Relaxed point defects in Al5C3N (P63mc)

Each is one defect in a periodic cell, named by the atoms that it adds and removes. Nearby atoms may have rearranged, and its site needn't be the most stable one. Unless it was free, the lattice is the bulk crystal's, which may come from another functional.

One interstitial C atom (Al70C43N14, charge +2), loosely relaxed in r2SCAN:
127
Lattice="-6.5787 -5.6973 0 -8.2234 2.8487 0 -1.6447 2.8487 -21.6823" pbc="T T T"
Al -11.512 -0.951 -19.926
Al -8.224 -0.95 -19.926
Al -13.157 1.899 -19.917
Al -9.867 1.898 -19.925
Al -6.579 1.9 -19.923
Al -3.289 1.9 -19.925
Al -8.224 4.747 -19.926
C -8.222 -2.849 -19.626
C -13.156 -0.003 -19.63
C -9.868 -0.001 -19.627
C -6.58 0 -19.63
C -11.509 2.849 -19.63
C -8.222 2.848 -19.626
C -4.933 2.846 -19.626
Al -8.224 -2.848 -17.683
Al -13.157 -0.013 -17.692
Al -9.87 -0.003 -17.684
Al -6.589 0.003 -17.691
Al -8.224 2.847 -17.683
Al -4.932 2.845 -17.683
Al -11.503 2.853 -17.691
N -13.159 1.9 -17.069
N -14.805 -0.95 -17.029
N -11.512 -0.952 -17.031
N -8.228 -0.948 -17.028
N -9.867 1.898 -17.029
N -6.58 1.902 -17.029
N -3.288 1.901 -17.027
Al -4.932 -0.946 -15.26
Al -14.798 -0.952 -15.197
Al -11.503 -0.958 -15.198
Al -8.234 -0.951 -15.194
Al -9.865 1.906 -15.197
Al -6.581 1.905 -15.196
Al -3.282 1.912 -15.193
C -13.15 -0.025 -14.286
C -6.598 0.01 -14.282
C -3.269 0.011 -14.284
C -8.207 -2.834 -14.228
C -9.887 0.001 -14.228
C -8.223 2.848 -14.232
C -4.928 2.829 -14.227
Al -6.45 -1.835 -13.277
Al -4.938 0.804 -13.276
Al -11.631 1.013 -13.283
Al -13.134 -1.934 -13.217
Al -9.867 -1.902 -13.211
Al -8.259 0.947 -13.215
Al -9.849 3.821 -13.214
C -4.937 -0.973 -11.773
C -13.101 -2.011 -11.295
C -9.86 -1.899 -11.285
C -6.321 -1.773 -11.326
C -4.945 0.674 -11.333
C -8.337 0.959 -11.292
C -1.576 1.039 -11.29
C -11.755 1.095 -11.336
Al -8.131 -2.762 -10.883
Al -9.992 0.034 -10.878
Al -4.894 2.727 -10.88
Al -8.219 2.847 -10.862
Al -6.727 0.081 -10.754
Al -3.149 0.093 -10.751
Al -13.136 -0.182 -10.746
Al -9.861 -1.9 -9.08
Al -8.299 0.961 -8.958
Al -1.589 1.006 -8.956
Al -13.126 -1.98 -8.95
Al -6.538 -1.884 -8.909
Al -4.934 0.91 -8.891
Al -11.542 0.969 -8.882
C -11.471 -2.896 -8.759
C -8.194 -2.797 -8.763
C -9.924 -0.007 -8.76
C -13.153 -0.046 -8.721
C -6.615 0.018 -8.724
C -3.251 0.023 -8.723
C -8.22 2.845 -8.719
Al -11.48 -2.856 -6.778
Al -8.222 -2.823 -6.781
Al -9.882 -0.02 -6.778
Al -8.22 2.845 -6.758
Al -4.933 -2.876 -6.742
Al -6.598 0.009 -6.744
Al -3.263 0.013 -6.742
N -13.137 -1.918 -6.185
N -9.861 -1.902 -6.182
N -6.57 -1.899 -6.192
N -11.513 0.948 -6.195
N -8.238 0.94 -6.184
N -4.928 0.942 -6.195
N -1.633 0.967 -6.185
Al -13.148 -1.915 -4.323
Al -9.865 -1.904 -4.321
Al -6.577 -1.905 -4.325
Al -3.287 -1.905 -4.327
Al -8.233 0.942 -4.322
Al -4.932 0.944 -4.327
Al -1.637 0.956 -4.322
C -11.508 -2.855 -3.441
C -4.932 -2.854 -3.449
C -8.219 -2.847 -3.438
C -9.871 -0.003 -3.44
C -6.578 -0.003 -3.448
C -3.285 -0.001 -3.45
C -8.221 2.845 -3.445
Al -4.931 -0.947 -2.35
Al -9.87 -3.795 -2.346
Al -6.575 -3.795 -2.347
Al -11.509 -0.945 -2.345
Al -8.221 -0.949 -2.345
Al -1.646 -0.946 -2.348
Al -6.577 1.898 -2.347
C -9.869 -3.799 -0.472
C -6.579 -3.799 -0.472
C -11.514 -0.95 -0.471
C -8.225 -0.95 -0.47
C -4.935 -0.95 -0.475
C -1.646 -0.949 -0.473
C -6.58 1.897 -0.472
Al -11.513 -2.85 -0.068
Al -8.223 -2.851 -0.068
Al -4.934 -2.85 -0.067
Al -9.869 -0.001 -0.068
Al -6.578 -0.003 -0.068
Al -3.29 -0.002 -0.068
Al -8.223 2.847 -0.069

One interstitial C atom (Al70C43N14, charge +4), loosely relaxed in r2SCAN:
127
Lattice="-6.5787 -5.6973 0 -8.2234 2.8487 0 -1.6447 2.8487 -21.6823" pbc="T T T"
Al -11.516 -0.954 -19.933
Al -8.229 -0.952 -19.933
Al -13.161 1.896 -19.927
Al -9.872 1.895 -19.932
Al -6.582 1.896 -19.928
Al -3.292 1.898 -19.933
Al -8.228 4.744 -19.933
C -8.223 -2.847 -19.628
C -13.158 -0.002 -19.632
C -9.871 0 -19.629
C -6.581 0.001 -19.631
C -8.224 2.848 -19.633
C -4.934 2.847 -19.628
C -11.512 2.85 -19.631
Al -8.223 -2.846 -17.684
Al -13.158 -0.009 -17.69
Al -9.871 0.001 -17.685
Al -6.588 0.005 -17.688
Al -8.224 2.849 -17.691
Al -4.933 2.848 -17.683
Al -11.506 2.854 -17.689
N -13.16 1.902 -17.063
N -11.512 -0.953 -17.03
N -14.805 -0.95 -17.033
N -8.233 -0.944 -17.027
N -9.866 1.903 -17.033
N -6.581 1.904 -17.032
N -3.285 1.906 -17.028
Al -4.932 -0.942 -15.253
Al -14.788 -0.965 -15.21
Al -11.508 -0.967 -15.206
Al -8.243 -0.937 -15.203
Al -9.855 1.927 -15.21
Al -6.599 1.903 -15.209
Al -3.269 1.915 -15.203
C -13.151 -0.012 -14.262
C -6.593 0.004 -14.258
C -3.28 0.01 -14.26
C -8.208 -2.832 -14.214
C -9.888 0.004 -14.214
C -4.923 2.831 -14.216
C -8.219 2.85 -14.229
Al -6.544 -1.892 -13.333
Al -4.94 0.915 -13.326
Al -11.538 0.967 -13.332
Al -13.141 -1.93 -13.205
Al -9.866 -1.9 -13.181
Al -8.251 0.954 -13.202
Al -9.845 3.816 -13.2
C -4.936 -0.962 -11.481
C -6.247 -1.735 -11.382
C -4.949 0.588 -11.378
C -11.821 1.141 -11.384
C -13.088 -2.036 -11.286
C -9.856 -1.899 -11.25
C -8.363 0.964 -11.282
C -1.556 1.061 -11.278
Al -8.119 -2.756 -10.82
Al -10.002 0.04 -10.821
Al -4.892 2.713 -10.823
Al -8.216 2.847 -10.833
Al -13.133 -0.211 -10.728
Al -6.759 0.09 -10.733
Al -3.12 0.113 -10.731
Al -9.863 -1.901 -9.047
Al -13.129 -1.983 -8.892
Al -8.301 0.967 -8.898
Al -1.582 1.005 -8.897
C -11.471 -2.898 -8.737
C -8.195 -2.796 -8.737
Al -6.541 -1.885 -8.731
C -13.152 -0.048 -8.706
C -9.926 -0.008 -8.738
C -6.617 0.018 -8.708
C -3.248 0.023 -8.707
Al -4.933 0.908 -8.743
Al -11.541 0.968 -8.728
C -8.218 2.846 -8.697
Al -4.931 -2.895 -6.705
Al -11.478 -2.841 -6.744
Al -8.241 -2.829 -6.744
Al -9.87 -0.031 -6.743
Al -6.611 0.022 -6.708
Al -3.248 0.02 -6.708
Al -8.221 2.847 -6.733
N -13.137 -1.923 -6.182
N -9.862 -1.902 -6.172
N -6.571 -1.898 -6.214
N -11.512 0.946 -6.215
N -8.243 0.943 -6.182
N -4.927 0.944 -6.214
N -1.632 0.971 -6.182
Al -13.15 -1.918 -4.313
Al -9.867 -1.904 -4.309
Al -6.578 -1.904 -4.329
Al -3.287 -1.906 -4.33
Al -8.236 0.946 -4.314
Al -4.933 0.945 -4.33
Al -1.638 0.957 -4.313
C -4.933 -2.853 -3.466
C -6.579 -0.001 -3.465
C -3.289 -0.003 -3.465
C -8.223 2.846 -3.45
C -11.509 -2.858 -3.448
C -8.218 -2.845 -3.447
C -9.873 -0.001 -3.448
Al -9.875 -3.798 -2.353
Al -6.577 -3.791 -2.352
Al -8.218 -0.952 -2.352
Al -11.51 -0.941 -2.352
Al -4.934 -0.948 -2.361
Al -1.649 -0.948 -2.353
Al -6.577 1.9 -2.352
C -9.87 -3.799 -0.476
C -6.58 -3.796 -0.475
C -11.515 -0.948 -0.476
C -8.225 -0.948 -0.475
C -4.936 -0.949 -0.482
C -1.647 -0.947 -0.475
C -6.581 1.9 -0.475
Al -11.512 -2.844 -0.071
Al -8.223 -2.846 -0.071
Al -4.932 -2.844 -0.07
Al -9.868 0.004 -0.071
Al -6.577 0.003 -0.071
Al -3.289 0.002 -0.07
Al -8.223 2.853 -0.072

One interstitial C atom (Al70C43N14, charge -2), loosely relaxed in r2SCAN:
127
Lattice="-6.5787 -5.6973 0 -8.2234 2.8487 0 -1.6447 2.8487 -21.6823" pbc="T T T"
Al -6.57 -0.029 -21.657
Al -11.515 -0.96 -19.954
Al -9.867 1.894 -19.944
Al -3.287 1.887 -19.943
Al -8.23 4.737 -19.945
Al -6.577 1.889 -19.792
Al -8.227 -0.956 -19.739
Al -13.159 1.886 -19.662
C -8.225 -2.874 -19.632
C -13.161 -0.035 -19.633
C -9.888 0.003 -19.635
C -11.497 2.846 -19.631
C -8.235 2.847 -19.636
C -4.915 2.846 -19.636
C -6.582 -0.007 -19.503
Al -8.262 -2.894 -17.682
Al -13.142 -0.071 -17.685
Al -9.922 -0.006 -17.686
Al -11.445 2.831 -17.681
Al -8.231 2.885 -17.686
Al -4.909 2.87 -17.688
Al -6.594 0.007 -17.418
N -8.389 -1.042 -17.176
N -12.997 1.794 -17.208
N -6.576 2.074 -17.163
N -11.515 -0.965 -17.027
N -14.826 -0.929 -17.031
N -9.83 1.892 -17.026
N -3.303 1.857 -17.025
Al -8.242 -0.973 -15.319
Al -4.895 -0.981 -15.349
C -6.559 -0.026 -15.26
Al -6.576 1.909 -15.311
Al -11.514 -0.966 -15.174
Al -14.809 -0.908 -15.173
Al -9.82 1.874 -15.169
Al -3.326 1.858 -15.167
C -8.231 -2.86 -14.261
C -13.157 -0.004 -14.273
C -9.863 -0.018 -14.264
C -3.289 -0.027 -14.266
C -8.216 2.842 -14.261
C -4.939 2.831 -14.262
C -6.595 -0.005 -13.668
Al -13.158 -1.97 -13.221
Al -9.831 -1.898 -13.22
Al -11.552 0.949 -13.223
Al -9.865 3.782 -13.215
Al -6.576 -1.889 -13.099
Al -8.221 0.916 -13.09
Al -4.953 0.913 -13.098
C -13.152 -1.931 -11.308
C -9.86 -1.911 -11.308
C -11.524 0.93 -11.311
C -1.644 0.928 -11.305
C -6.579 -1.95 -11.201
C -8.251 0.945 -11.194
C -4.905 0.942 -11.199
Al -8.234 -2.878 -10.888
Al -13.151 -0.037 -10.894
Al -9.888 -0.018 -10.89
Al -6.579 -0.019 -10.921
Al -3.275 -0.027 -10.887
Al -8.225 2.844 -10.885
Al -4.923 2.842 -10.894
Al -13.153 -1.924 -9.054
Al -9.867 -1.915 -9.055
Al -6.579 -1.922 -9.09
Al -11.518 0.928 -9.051
Al -8.226 0.93 -9.09
Al -4.932 0.928 -9.091
Al -1.644 0.929 -9.05
C -11.51 -2.864 -8.745
C -8.232 -2.871 -8.743
C -13.155 -0.026 -8.744
C -9.877 -0.02 -8.744
C -6.58 -0.02 -8.742
C -3.284 -0.024 -8.742
C -8.223 2.837 -8.742
Al -11.509 -2.869 -6.811
Al -8.222 -2.865 -6.81
Al -4.935 -2.868 -6.81
Al -9.867 -0.016 -6.811
Al -6.577 -0.018 -6.818
Al -3.289 -0.017 -6.809
Al -8.222 2.829 -6.81
N -13.154 -1.922 -6.163
N -9.864 -1.917 -6.161
N -6.578 -1.921 -6.162
N -11.511 0.932 -6.162
N -8.222 0.931 -6.161
N -4.928 0.929 -6.159
N -1.642 0.93 -6.157
Al -13.16 -1.925 -4.329
Al -9.867 -1.92 -4.325
Al -6.58 -1.917 -4.327
Al -3.29 -1.914 -4.328
Al -8.223 0.929 -4.325
Al -4.935 0.926 -4.321
Al -1.644 0.93 -4.319
C -11.513 -2.868 -3.414
C -8.225 -2.863 -3.408
C -4.936 -2.864 -3.426
C -9.867 -0.014 -3.414
C -6.579 -0.018 -3.405
C -3.289 -0.018 -3.403
C -8.222 2.83 -3.408
Al -11.525 -0.954 -2.352
Al -9.87 -3.805 -2.331
Al -6.564 -3.799 -2.336
Al -8.227 -0.958 -2.331
Al -4.936 -0.981 -2.324
Al -1.644 -0.965 -2.33
Al -6.578 1.892 -2.331
C -9.873 -3.805 -0.454
C -6.567 -3.801 -0.464
C -11.529 -0.952 -0.489
C -8.23 -0.959 -0.455
C -1.648 -0.963 -0.454
C -6.579 1.892 -0.456
C -4.938 -0.981 -0.448
Al -6.581 -5.684 -0.045
Al -8.202 -2.87 -0.046
Al -11.517 -2.822 -0.041
Al -9.902 -0.031 -0.039
Al -6.565 -0.019 -0.049
Al -3.306 -0.022 -0.049

One interstitial C atom (Al70C43N14, charge -4), loosely relaxed in r2SCAN:
127
Lattice="-6.5787 -5.6973 0 -8.2234 2.8487 0 -1.6447 2.8487 -21.6823" pbc="T T T"
Al -6.575 -0.095 -21.618
Al -16.378 0.046 -21.626
Al -13.234 0.056 -21.62
Al -9.869 1.902 -19.964
Al -11.575 -0.953 -19.879
Al -6.545 1.852 -19.876
Al -3.268 1.953 -19.879
C -9.96 0.029 -19.622
C -8.202 2.762 -19.619
C -4.934 2.849 -19.56
C -11.444 2.914 -19.622
C -8.207 -2.821 -19.524
Al -8.289 -0.894 -19.46
C -13.192 0.007 -19.523
C -6.566 -0.032 -19.521
Al -8.239 4.676 -19.498
Al -13.074 1.929 -19.39
Al -10.159 0.114 -17.648
Al -8.174 2.556 -17.645
Al -4.933 2.848 -17.583
Al -11.269 3.04 -17.647
Al -8.131 -2.716 -17.515
Al -6.539 -0.144 -17.514
Al -13.327 -0.002 -17.513
N -8.62 -0.725 -17.18
N -12.765 2.108 -17.208
N -8.198 4.303 -17.155
N -11.654 -0.947 -16.963
N -6.515 1.773 -16.961
N -9.864 1.905 -16.985
N -3.214 2.018 -16.963
C -6.585 -1.89 -16.446
Al -5.118 -1.074 -15.434
Al -8.027 -1.038 -15.415
Al -14.814 -0.712 -15.406
Al -11.522 -0.938 -15.126
Al -9.865 1.902 -15.146
Al -6.588 1.884 -15.122
Al -3.271 1.905 -15.124
C -9.902 0.014 -14.204
C -3.261 0.014 -14.207
C -8.219 2.804 -14.193
C -4.93 2.846 -14.224
C -8.26 -2.869 -14.139
C -13.135 -0.023 -14.144
C -6.581 0.034 -14.138
Al -13.21 -1.895 -13.234
Al -9.834 -1.869 -13.236
Al -6.575 -1.897 -13.223
Al -8.239 0.899 -13.223
Al -4.919 0.892 -13.235
Al -11.549 0.979 -13.229
Al -9.821 3.805 -13.228
C -13.16 -1.908 -11.305
C -9.869 -1.894 -11.306
C -6.576 -1.901 -11.301
C -8.229 0.937 -11.291
C -4.923 0.945 -11.306
C -1.63 0.946 -11.296
C -11.517 0.957 -11.297
Al -8.226 -2.849 -10.956
Al -13.155 -0.005 -10.954
Al -6.575 0.002 -10.954
Al -4.933 2.847 -10.968
Al -9.878 0.003 -10.944
Al -3.278 0.005 -10.945
Al -8.221 2.835 -10.944
Al -13.156 -1.904 -9.122
Al -9.87 -1.901 -9.125
Al -6.578 -1.901 -9.126
Al -8.225 0.939 -9.123
Al -4.93 0.949 -9.126
Al -1.636 0.949 -9.124
Al -11.517 0.953 -9.122
C -11.512 -2.851 -8.776
C -8.225 -2.848 -8.776
C -13.159 -0.003 -8.774
C -9.875 -0.001 -8.771
C -6.575 -0.001 -8.776
C -3.285 0.004 -8.772
C -8.221 2.842 -8.77
Al -11.509 -2.852 -6.837
Al -8.222 -2.848 -6.838
Al -4.932 -2.848 -6.835
Al -9.868 0 -6.836
Al -6.575 -0.001 -6.839
Al -3.286 0.003 -6.837
Al -8.221 2.845 -6.834
N -13.153 -1.902 -6.186
N -9.864 -1.9 -6.182
N -6.579 -1.901 -6.182
N -8.217 0.943 -6.181
N -4.929 0.942 -6.174
N -1.644 0.948 -6.174
N -11.506 0.953 -6.176
Al -13.159 -1.905 -4.345
Al -9.859 -1.91 -4.337
Al -6.578 -1.894 -4.336
Al -3.282 -1.89 -4.328
Al -8.229 0.941 -4.335
Al -4.93 0.936 -4.325
Al -1.656 0.947 -4.326
C -11.51 -2.851 -3.452
C -4.935 -2.845 -3.454
C -8.232 -2.846 -3.426
C -9.859 0.005 -3.431
C -6.576 -0.01 -3.423
C -3.289 -0.001 -3.404
C -8.225 2.845 -3.449
Al -6.57 -3.795 -2.354
Al -11.52 -0.949 -2.365
Al -9.9 -3.775 -2.295
Al -4.934 -0.981 -2.294
Al -8.226 -0.946 -2.312
Al -1.618 -0.928 -2.296
Al -6.578 1.913 -2.348
C -6.584 -3.796 -0.501
C -11.518 -0.946 -0.519
C -6.581 1.901 -0.493
C -9.919 -3.785 -0.413
C -4.923 -0.993 -0.413
C -8.227 -0.948 -0.44
C -1.62 -0.915 -0.414
Al -8.213 -2.885 -0.005
Al -9.918 0.002 -0.001
Al -6.555 0.028 -0.007
Al -3.293 0.001 -0.026

One interstitial Al atom (Al71C42N14, charge +3), loosely relaxed in r2SCAN:
127
Lattice="-6.5787 -5.6973 0 -8.2234 2.8487 0 -1.6447 2.8487 -21.6823" pbc="T T T"
Al -8.36 -0.871 -20.067
Al -13.028 1.976 -20.066
Al -8.224 4.595 -20.067
Al -11.586 -0.94 -19.919
Al -6.551 1.838 -19.92
Al -9.869 1.901 -19.932
Al -3.25 1.956 -19.919
C -9.952 0.017 -19.612
C -8.194 2.771 -19.611
C -4.933 2.85 -19.592
C -11.46 2.911 -19.613
C -8.139 -2.797 -19.506
C -6.581 -0.1 -19.508
C -13.249 0.048 -19.505
Al -6.581 -1.899 -18.773
Al -9.849 0.008 -17.652
Al -11.521 2.826 -17.652
Al -8.243 2.865 -17.651
Al -4.937 2.85 -17.631
Al -8.379 -2.936 -17.466
Al -13.01 -0.087 -17.466
Al -6.583 0.177 -17.468
N -11.437 -0.983 -16.975
N -8.184 -0.965 -17.024
N -14.813 -0.9 -17.023
N -13.199 1.874 -17.024
N -9.872 1.902 -17.025
N -3.364 1.85 -16.974
N -6.592 1.988 -16.974
Al -9.869 1.904 -15.158
Al -11.47 -0.962 -15.107
Al -14.805 -0.94 -15.138
Al -8.219 -0.945 -15.139
Al -4.937 -0.947 -15.14
Al -3.328 1.875 -15.106
Al -6.586 1.95 -15.107
C -8.234 -2.85 -14.281
C -13.149 -0.003 -14.282
C -9.851 0.003 -14.26
C -6.578 0.013 -14.281
C -3.298 -0.013 -14.259
C -8.235 2.865 -14.259
C -4.935 2.852 -14.231
Al -6.579 -1.901 -13.163
Al -8.237 0.944 -13.161
Al -11.508 0.96 -13.161
Al -9.859 3.784 -13.16
Al -13.155 -1.886 -13.147
Al -9.854 -1.911 -13.147
Al -4.948 0.94 -13.147
C -13.154 -1.897 -11.277
C -9.861 -1.901 -11.277
C -6.575 -1.9 -11.292
C -11.508 0.948 -11.288
C -8.219 0.949 -11.287
C -4.932 0.947 -11.277
C -1.641 0.948 -11.287
Al -8.218 -2.851 -10.878
Al -13.154 0.004 -10.878
Al -9.865 0.001 -10.88
Al -6.579 -0.001 -10.878
Al -3.286 0 -10.88
Al -8.221 2.848 -10.881
Al -4.931 2.849 -10.881
Al -13.155 -1.9 -9.062
Al -9.865 -1.9 -9.059
Al -11.51 0.949 -9.054
Al -8.221 0.95 -9.054
Al -4.932 0.949 -9.06
Al -1.642 0.948 -9.055
Al -6.576 -1.9 -9.047
C -11.511 -2.848 -8.758
C -8.221 -2.849 -8.757
C -13.156 0.001 -8.758
C -9.866 0 -8.758
C -6.579 0 -8.757
C -3.288 0 -8.759
C -8.221 2.849 -8.758
Al -8.22 -2.85 -6.821
Al -4.929 -2.851 -6.822
Al -11.51 -2.849 -6.824
Al -9.865 -0.001 -6.823
Al -6.575 0.001 -6.822
Al -3.287 0 -6.825
Al -8.219 2.85 -6.823
N -13.153 -1.902 -6.157
N -9.864 -1.903 -6.161
N -6.573 -1.902 -6.162
N -11.51 0.947 -6.164
N -8.219 0.948 -6.161
N -4.929 0.948 -6.163
N -1.64 0.945 -6.163
Al -13.157 -1.905 -4.333
Al -9.869 -1.914 -4.341
Al -6.57 -1.9 -4.341
Al -3.285 -1.902 -4.344
Al -8.232 0.949 -4.341
Al -4.934 0.939 -4.343
Al -1.649 0.946 -4.343
C -11.516 -2.851 -3.358
C -8.227 -2.855 -3.373
C -4.932 -2.853 -3.358
C -9.871 0.003 -3.373
C -6.573 -0.002 -3.372
C -3.289 -0.002 -3.371
C -8.222 2.85 -3.359
Al -9.881 -3.811 -2.361
Al -6.6 -3.783 -2.376
Al -4.915 -0.95 -2.36
Al -11.491 -0.935 -2.375
Al -8.224 -0.948 -2.383
Al -1.653 -0.93 -2.36
Al -6.581 1.876 -2.376
C -8.225 -0.949 -0.484
C -9.916 -3.805 -0.443
C -6.611 -3.78 -0.447
C -4.907 -0.982 -0.442
C -11.487 -0.934 -0.446
C -1.633 -0.908 -0.443
C -6.585 1.867 -0.447
Al -4.935 -2.868 -0.182
Al -11.534 -2.841 -0.187
Al -8.211 2.86 -0.184
Al -8.302 -2.826 -0.119
Al -6.563 -0.077 -0.121
Al -3.291 0 -0.052
Al -9.812 0.053 -0.12

N in place of one Al atom (Al69C42N15, charge +2), loosely relaxed in r2SCAN:
126
Lattice="-6.5787 -5.6973 0 -8.2234 2.8487 0 -1.6447 2.8487 -21.6823" pbc="T T T"
Al -11.417 -1.048 -19.936
Al -9.829 1.84 -19.928
Al -13.233 1.891 -19.93
Al -6.718 1.868 -19.934
Al -3.258 1.963 -19.929
Al -8.189 4.884 -19.932
C -8.195 -2.423 -19.579
N -8.214 -0.939 -19.599
C -9.5 -0.235 -19.579
C -6.967 -0.196 -19.571
C -13.03 0.002 -19.598
C -4.994 2.739 -19.598
C -11.518 2.846 -19.594
C -8.297 2.957 -19.594
Al -13.124 0 -17.644
Al -11.515 2.848 -17.644
Al -4.948 2.821 -17.645
Al -8.245 2.875 -17.642
Al -8.217 -2.799 -17.535
Al -9.825 -0.03 -17.53
Al -6.627 -0.02 -17.524
N -11.489 -0.956 -17.024
N -14.805 -0.925 -17.023
N -13.176 1.913 -17.026
N -9.875 1.881 -17.025
N -6.6 1.887 -17.022
N -3.271 1.908 -17.027
N -8.224 -0.949 -16.91
Al -14.797 -0.94 -15.16
Al -11.507 -0.948 -15.16
Al -4.931 -0.943 -15.161
Al -9.869 1.904 -15.161
Al -6.582 1.905 -15.158
Al -3.285 1.902 -15.162
Al -8.221 -0.945 -15.079
C -13.153 0.003 -14.264
C -3.288 0.003 -14.266
C -8.223 2.852 -14.264
C -4.931 2.85 -14.265
C -8.22 -2.855 -14.242
C -9.873 0.006 -14.241
C -6.568 0.007 -14.242
Al -13.155 -1.902 -13.179
Al -9.877 -1.912 -13.165
Al -6.56 -1.909 -13.164
Al -11.506 0.945 -13.175
Al -4.934 0.944 -13.176
Al -8.222 0.964 -13.164
Al -9.866 3.801 -13.174
C -13.153 -1.899 -11.297
C -9.864 -1.9 -11.287
C -6.572 -1.901 -11.286
C -11.509 0.949 -11.293
C -1.64 0.948 -11.292
C -8.218 0.951 -11.287
C -4.928 0.951 -11.294
Al -8.219 -2.85 -10.89
Al -13.153 -0.002 -10.887
Al -9.865 0 -10.893
Al -6.575 0 -10.893
Al -3.285 -0.001 -10.894
Al -4.933 2.849 -10.891
Al -8.22 2.851 -10.888
Al -13.155 -1.9 -9.053
Al -9.866 -1.899 -9.066
Al -6.575 -1.899 -9.058
Al -8.22 0.95 -9.066
Al -4.931 0.949 -9.073
Al -11.509 0.95 -9.065
Al -1.643 0.95 -9.058
C -11.511 -2.852 -8.769
C -8.223 -2.848 -8.765
C -13.154 -0.001 -8.765
C -9.866 0 -8.769
C -6.576 0.002 -8.769
C -3.29 0 -8.769
C -8.223 2.848 -8.764
Al -11.507 -2.852 -6.825
Al -8.227 -2.846 -6.819
Al -4.926 -2.846 -6.818
Al -9.866 -0.001 -6.823
Al -6.576 0.003 -6.825
Al -3.291 -0.002 -6.825
Al -8.222 2.842 -6.818
N -13.148 -1.906 -6.185
N -9.876 -1.897 -6.174
N -6.575 -1.895 -6.186
N -8.219 0.936 -6.175
N -4.931 0.947 -6.156
N -1.649 0.943 -6.186
N -11.5 0.954 -6.174
Al -13.128 -1.915 -4.358
Al -6.586 -1.871 -4.359
Al -1.672 0.923 -4.359
Al -9.869 -1.902 -4.337
Al -3.288 -1.905 -4.337
Al -8.226 0.943 -4.338
Al -4.935 0.945 -4.316
C -11.513 -2.847 -3.365
C -8.246 -2.841 -3.442
C -4.917 -2.835 -3.441
C -9.869 -0.001 -3.364
C -6.584 -0.002 -3.367
C -3.289 -0.005 -3.365
C -8.222 2.824 -3.443
Al -6.58 -3.797 -2.545
Al -9.846 -3.805 -2.341
Al -8.234 -0.958 -2.334
Al -4.957 -0.959 -2.34
Al -11.521 -0.935 -2.335
Al -1.631 -0.947 -2.334
Al -6.584 1.926 -2.34
C -6.583 -3.8 -0.72
C -9.829 -3.828 -0.421
C -8.239 -0.981 -0.411
C -4.989 -0.967 -0.419
C -11.543 -0.927 -0.41
C -1.615 -0.944 -0.411
C -6.576 1.948 -0.42
Al -6.575 -5.583 -0.172
Al -8.129 -2.915 -0.178
Al -5.043 -2.901 -0.186
Al -11.454 -2.846 -0.057
Al -3.318 -0.057 -0.056
Al -6.622 0.05 -0.053
Al -9.873 -0.002 -0.022
